Relaxed surfaces of Pt3Ge (I4/mcm)

Miller indices refer to the conventional cell with roughly a = 5.5 Å, c = 8.0 Å. A slab's termination, or an adsorbate's site, needn't be the most stable one. Unless it was free, the lattice is the bulk crystal's, which may come from another functional.

A (101) slab with O added as an adsorbate (4 Ge, 1 O and 12 Pt atoms), relaxed in RPBE with the first 8 atoms held:
17
Lattice="5.6104 0 0 -2.8052 4.9244 0 0 0 21.6545" pbc="T T F"
Pt 3.8 2.629 5.953
Ge 2.594 4.781 5.952
Pt 0.073 4.735 6.201
Pt 1.02 2.056 6.342
Pt 4.523 0.978 8.166
Ge 0 3.261 8.424
Pt 2.805 3.261 8.424
Pt 1.718 0.62 8.683
Pt 1.209 4.271 10.442
Pt -0.164 1.79 10.63
Ge 2.929 1.773 10.654
Pt -1.666 4.258 11.178
Pt 1.611 2.306 12.685
Pt 0.35 4.813 12.989
Pt -1.215 2.531 13.188
Ge 0.72 0.019 13.608
O 4.679 0.665 14.247

A (101) slab with O added as an adsorbate (4 Ge, 1 O and 12 Pt atoms), relaxed in RPBE with the first 8 atoms held:
17
Lattice="5.6104 0 0 -2.8052 4.9244 0 0 0 21.6545" pbc="T T F"
Pt 3.8 2.629 5.953
Ge 2.594 4.781 5.952
Pt 0.073 4.735 6.201
Pt 1.02 2.056 6.342
Pt 4.523 0.978 8.166
Ge 0 3.261 8.424
Pt 2.805 3.261 8.424
Pt 1.718 0.62 8.683
Pt 1.167 4.237 10.438
Ge 2.981 1.737 10.632
Pt -0.093 1.708 10.665
Pt -1.709 4.134 11.139
Pt 1.696 2.165 12.693
Pt 0.477 4.811 12.961
Pt -1.03 2.461 13.217
Ge 0.12 0.115 13.33
O -2.052 3.761 14.47

A (101) slab with CO added as an adsorbate (1 C, 4 Ge, 1 O and 12 Pt atoms), relaxed in RPBE with the first 8 atoms held:
18
Lattice="5.6104 0 0 -2.8052 4.9244 0 0 0 21.6545" pbc="T T F"
Pt 3.8 2.629 5.953
Ge 2.594 4.781 5.952
Pt 0.073 4.735 6.201
Pt 1.02 2.056 6.342
Pt 4.523 0.978 8.166
Ge 0 3.261 8.424
Pt 2.805 3.261 8.424
Pt 1.718 0.62 8.683
Pt 1.091 4.345 10.415
Pt 0.011 1.64 10.841
Ge 2.682 1.67 10.769
Pt -1.716 3.847 10.96
Pt 1.71 2.967 12.801
Pt 2.688 0.236 12.897
Ge 0.188 0.188 13.046
Pt -0.997 2.39 13.393
C -1.271 2.416 15.242
O 4.212 2.409 16.392

A (101) slab with CO added as an adsorbate (1 C, 4 Ge, 1 O and 12 Pt atoms), relaxed in RPBE with the first 8 atoms held:
18
Lattice="5.6104 0 0 -2.8052 4.9244 0 0 0 21.6545" pbc="T T F"
Pt 3.8 2.629 5.953
Ge 2.594 4.781 5.952
Pt 0.073 4.735 6.201
Pt 1.02 2.056 6.342
Pt 4.523 0.978 8.166
Ge 0 3.261 8.424
Pt 2.805 3.261 8.424
Pt 1.718 0.62 8.683
Pt 1.057 4.275 10.426
Ge 2.423 1.976 10.687
Pt -0.159 1.685 10.789
Pt -1.753 4.033 11.056
Pt 2.966 0.715 12.742
Ge 0.501 0.58 13.147
Pt 2.016 3.405 13.2
Pt -0.703 2.748 13.382
C 0.759 3.296 14.759
O 0.711 3.438 15.926

A (101) slab (4 Ge and 12 Pt atoms), relaxed in RPBE with the first 8 atoms held:
16
Lattice="5.6104 0 0 -2.8052 4.9244 0 0 0 21.6545" pbc="T T F"
Pt 3.8 2.629 5.953
Ge 2.594 4.781 5.952
Pt 0.073 4.735 6.201
Pt 1.02 2.056 6.342
Pt 4.523 0.978 8.166
Ge 0 3.261 8.424
Pt 2.805 3.261 8.424
Pt 1.718 0.62 8.683
Pt 1.094 4.382 10.437
Pt 0.056 1.715 10.68
Ge 2.684 1.682 10.836
Pt -1.769 3.917 10.976
Pt 1.702 2.917 12.864
Pt 2.668 0.193 12.957
Ge 0.166 0.141 13.215
Pt -1.047 2.279 13.163
